Relaxed structures from a DFT study of Fe on Si's site in Si2N2O (Cmc21)

They can include metastable forms, forms that only their symmetry keeps from distorting, and reference structures, such as a clean host or a free molecule. Many lattices were held, and may come from another functional. Learned potentials proposed many of the starting structures, and made any amorphous part.

A supercell with the defect (1 Fe, 64 N, 32 O and 63 Si atoms, net moment 4 μB), relaxed in HSE06:
160
Lattice="4.4423 8.2515 -9.7118 -4.4423 -8.2515 -9.7118 -13.327 -2.7505 0" pbc="T T T"
N -1.947 -0.685 -18.666
Si -11.755 -3.577 -16.998
Si -10.45 -0.827 -16.995
Si -7.308 -0.836 -16.997
Si -1.573 -0.832 -16.993
O -13.326 -3.902 -16.757
O -8.88 -1.152 -16.746
N -11.38 -2.067 -16.243
N -6.387 -2.077 -16.24
N -2.496 -2.073 -16.239
N -6.922 0.675 -16.247
N -1.939 0.675 -16.236
Si -10.464 -4.681 -14.572
Si -7.319 -4.671 -14.561
Si -11.754 -1.917 -14.573
Si -6.018 -1.926 -14.566
Si -2.872 -1.927 -14.568
Si -10.448 0.829 -14.568
Si -7.304 0.827 -14.575
Si -1.574 0.826 -14.565
O -8.894 -4.354 -14.321
O -4.445 -1.613 -14.326
O -8.876 1.146 -14.328
O 0 1.144 -14.32
N -10.819 -6.208 -13.842
N -11.39 -3.434 -13.82
N -6.403 -3.428 -13.802
N -2.495 -3.431 -13.808
N -10.828 -0.68 -13.815
N -6.933 -0.679 -13.813
N -1.958 -0.68 -13.812
N -6.391 2.076 -13.822
N -2.497 2.07 -13.815
Si -10.465 -6.376 -12.172
Si -11.797 -3.554 -12.155
Si -7.313 -6.32 -12.122
Si -6.02 -3.577 -12.131
Si -2.874 -3.584 -12.137
Si -10.454 -0.828 -12.141
Si -7.308 -0.829 -12.14
Si -1.602 -0.825 -12.139
Si -6.026 1.927 -12.148
Si -2.882 1.924 -12.146
Si -1.568 4.66 -12.145
Si 1.579 4.673 -12.142
O -8.892 -6.639 -11.895
O -13.355 -3.882 -11.892
O -4.447 -3.91 -11.902
O -8.882 -1.159 -11.903
O -4.454 1.613 -11.909
O 0.006 4.346 -11.906
N -10.889 -4.854 -11.464
N -15.275 -7.573 -11.379
N -11.384 -7.6 -11.401
N -6.952 -4.81 -11.358
N -11.389 -2.064 -11.39
N -6.373 -2.063 -11.381
N -2.497 -2.078 -11.38
N -10.822 0.683 -11.387
N -6.94 0.681 -11.389
N -1.984 0.673 -11.382
N -6.401 3.429 -11.385
N -2.492 3.423 -11.384
N 1.946 6.182 -11.384
Si -16.184 -10.176 -9.712
Si -11.757 -7.462 -9.729
Si -14.897 -7.421 -9.71
Si -6.001 -7.435 -9.708
Fe -10.375 -4.654 -9.735
Si -7.235 -4.663 -9.661
Si -11.793 -1.882 -9.715
Si -5.972 -1.908 -9.713
Si -2.846 -1.911 -9.705
Si -10.452 0.836 -9.712
Si -7.307 0.823 -9.715
Si -1.588 0.844 -9.717
Si -6.018 3.576 -9.716
Si -2.877 3.573 -9.714
Si -1.574 6.308 -9.717
Si 1.571 6.329 -9.712
O -13.319 -7.101 -9.481
O -4.43 -7.114 -9.473
O -4.409 -1.541 -9.474
O -8.878 1.148 -9.469
O -0.033 1.254 -9.526
O -4.447 3.91 -9.485
O -0.005 6.646 -9.475
O -8.739 -4.251 -9.207
N -11.403 -8.969 -8.967
N -15.266 -8.93 -8.955
N -10.775 -6.282 -8.971
N -6.259 -3.433 -8.961
N -2.488 -3.425 -8.95
N -10.84 -0.662 -8.957
N -6.928 -0.688 -8.963
N -1.908 -0.674 -8.953
N -6.384 2.067 -8.959
N -2.53 2.064 -8.952
N -6.932 4.82 -8.955
N -1.942 4.804 -8.956
N 1.95 4.825 -8.956
N -6.898 -6.19 -8.944
N -11.478 -3.358 -8.94
Si -10.432 -6.33 -7.285
Si -7.292 -6.325 -7.278
Si -11.765 -3.558 -7.281
Si -5.973 -3.576 -7.273
Si -2.847 -3.571 -7.274
Si -10.46 -0.828 -7.288
Si -7.312 -0.838 -7.295
Si -1.563 -0.815 -7.272
Si -6.022 1.919 -7.285
Si -2.882 1.924 -7.277
Si -1.572 4.665 -7.282
Si 1.575 4.67 -7.285
O -8.885 -1.153 -7.056
O -8.862 -6.639 -7.02
O -13.33 -3.888 -6.983
O -4.41 -3.899 -6.992
O -4.452 1.602 -7.024
O 0.001 4.347 -7.042
N -15.253 -7.568 -6.529
N -10.835 -4.819 -6.547
N -6.905 -4.819 -6.529
N -11.374 -2.059 -6.511
N -6.381 -2.071 -6.533
N -2.489 -2.06 -6.526
N -10.828 0.682 -6.527
N -6.948 0.673 -6.542
N -1.954 0.69 -6.52
N -6.396 3.429 -6.531
N -2.501 3.431 -6.521
Si -10.459 -4.669 -4.872
Si -7.308 -4.674 -4.865
Si -6.012 -1.93 -4.86
Si -2.867 -1.92 -4.855
Si -10.461 0.828 -4.855
Si -7.32 0.811 -4.873
Si -11.757 -1.918 -4.848
Si -1.577 0.836 -4.847
O -8.883 -4.352 -4.637
O -4.441 -1.606 -4.612
O -8.886 1.144 -4.613
O -0.004 1.151 -4.604
N -11.377 -3.43 -4.102
N -6.388 -3.436 -4.103
N -2.485 -3.428 -4.101
N -10.838 -0.674 -4.093
N -6.945 -0.694 -4.112
N -1.956 -0.673 -4.096
N -2.497 2.079 -4.084
Si -11.757 -3.578 -2.431
Si -7.319 -0.855 -2.443
Si -10.461 -0.829 -2.426
Si -1.578 -0.824 -2.427
O -13.331 -3.891 -2.19
O -8.89 -1.162 -2.191
N -11.377 -2.073 -1.672
N -6.39 -2.086 -1.678
N -1.951 0.683 -1.665

A supercell with the defect (1 Fe, 64 N, 32 O and 63 Si atoms, net moment 6 μB), relaxed in HSE06:
160
Lattice="4.4423 8.2515 -9.7118 -4.4423 -8.2515 -9.7118 -13.327 -2.7505 0" pbc="T T T"
N -1.941 -0.688 -18.673
Si -11.757 -3.572 -17
Si -10.449 -0.82 -16.999
Si -7.303 -0.84 -16.99
Si -1.58 -0.827 -16.998
O -13.332 -3.88 -16.755
O -8.876 -1.154 -16.766
N -11.385 -2.054 -16.26
N -6.379 -2.075 -16.241
N -2.497 -2.073 -16.244
N -6.935 0.665 -16.213
N -1.977 0.675 -16.242
Si -10.472 -4.675 -14.579
Si -7.328 -4.669 -14.565
Si -11.772 -1.909 -14.592
Si -6.012 -1.929 -14.564
Si -2.866 -1.922 -14.572
Si -10.456 0.825 -14.561
Si -1.588 0.834 -14.576
Si -7.317 0.816 -14.541
O -0.017 1.177 -14.354
O -8.899 -4.336 -14.336
O -4.44 -1.61 -14.327
O -8.885 1.139 -14.302
N -10.799 -6.221 -13.873
N -11.42 -3.423 -13.865
N -6.395 -3.432 -13.812
N -2.479 -3.423 -13.812
N -10.841 -0.683 -13.815
N -6.932 -0.69 -13.802
N -1.955 -0.673 -13.819
N -6.397 2.074 -13.811
N -2.516 2.071 -13.82
Si -10.445 -6.329 -12.192
Si -11.768 -3.573 -12.187
Si -7.309 -6.327 -12.128
Si -6.002 -3.58 -12.144
Si -2.856 -3.572 -12.142
Si -10.461 -0.84 -12.14
Si -7.31 -0.843 -12.13
Si -1.583 -0.819 -12.147
Si -6.03 1.922 -12.137
Si -2.888 1.923 -12.148
Si -1.571 4.659 -12.149
Si 1.577 4.667 -12.143
O -8.879 -6.664 -11.893
O -13.34 -3.868 -11.911
O -4.427 -3.894 -11.915
O -8.885 -1.165 -11.905
O -4.459 1.611 -11.902
O 0.002 4.345 -11.908
N -10.818 -4.815 -11.564
N -15.27 -7.566 -11.377
N -11.362 -7.582 -11.4
N -6.904 -4.825 -11.376
N -11.387 -2.077 -11.382
N -6.367 -2.073 -11.381
N -2.473 -2.074 -11.38
N -10.826 0.676 -11.387
N -6.944 0.673 -11.386
N -1.99 0.674 -11.386
N -6.403 3.426 -11.381
N -2.499 3.425 -11.387
N 1.948 6.176 -11.388
Si -11.794 -7.491 -9.753
Fe -10.357 -4.485 -9.785
Si -16.175 -10.178 -9.712
Si -14.917 -7.412 -9.708
Si -5.987 -7.441 -9.72
Si -7.176 -4.657 -9.683
Si -11.828 -1.875 -9.716
Si -5.949 -1.909 -9.717
Si -2.835 -1.897 -9.709
Si -10.455 0.824 -9.712
Si -7.308 0.812 -9.712
Si -1.599 0.853 -9.721
Si -6.02 3.572 -9.712
Si -2.883 3.575 -9.716
Si -1.562 6.303 -9.722
Si 1.58 6.323 -9.716
O -13.33 -7.092 -9.469
O -4.417 -7.118 -9.483
O -4.393 -1.501 -9.494
O -8.88 1.13 -9.465
O -0.056 1.305 -9.549
O -4.451 3.919 -9.485
O 0.003 6.643 -9.474
O -8.663 -4.264 -9.259
N -11.378 -8.956 -8.963
N -15.263 -8.924 -8.959
N -6.862 -6.188 -8.956
N -6.188 -3.44 -8.969
N -10.854 -0.671 -8.953
N -6.926 -0.702 -8.969
N -1.889 -0.67 -8.95
N -6.386 2.061 -8.963
N -2.549 2.065 -8.954
N -6.932 4.818 -8.957
N -1.944 4.806 -8.958
N 1.953 4.82 -8.958
N -10.899 -6.245 -8.912
N -2.501 -3.417 -8.946
N -11.557 -3.342 -8.898
Si -7.298 -6.319 -7.308
Si -5.963 -3.583 -7.275
Si -2.854 -3.57 -7.267
Si -10.463 -0.831 -7.284
Si -7.315 -0.849 -7.302
Si -1.574 -0.809 -7.263
Si -6.029 1.918 -7.287
Si -2.893 1.928 -7.277
Si -1.57 4.663 -7.284
Si 1.577 4.668 -7.286
Si -10.471 -6.329 -7.221
Si -11.798 -3.54 -7.244
O -8.892 -6.644 -7.127
O -8.889 -1.166 -7.064
O -4.407 -3.917 -6.957
O -4.46 1.601 -7.021
O 0.003 4.344 -7.046
O -13.351 -3.89 -6.924
N -6.956 0.665 -6.556
N -15.239 -7.56 -6.531
N -10.861 -4.814 -6.524
N -6.923 -4.82 -6.54
N -11.379 -2.05 -6.488
N -6.38 -2.078 -6.537
N -2.507 -2.054 -6.528
N -10.823 0.682 -6.527
N -1.959 0.698 -6.521
N -6.401 3.43 -6.543
N -2.506 3.436 -6.526
Si -10.471 -4.663 -4.85
Si -7.316 -4.673 -4.872
Si -6.014 -1.933 -4.865
Si -2.873 -1.92 -4.853
Si -10.45 0.832 -4.856
Si -7.31 0.81 -4.884
Si -11.76 -1.905 -4.829
Si -1.581 0.839 -4.848
O -8.893 -4.352 -4.642
O -4.446 -1.609 -4.606
O -8.877 1.142 -4.616
O -0.009 1.159 -4.591
N -11.382 -3.422 -4.089
N -6.394 -3.439 -4.107
N -2.49 -3.428 -4.102
N -10.832 -0.667 -4.084
N -6.944 -0.696 -4.117
N -1.954 -0.675 -4.1
N -2.507 2.078 -4.093
Si -11.756 -3.576 -2.42
Si -10.449 -0.822 -2.42
Si -7.301 -0.841 -2.447
Si -1.575 -0.829 -2.432
O -13.329 -3.894 -2.185
O -8.874 -1.137 -2.178
N -11.361 -2.072 -1.67
N -6.386 -2.082 -1.681
N -1.941 0.676 -1.673
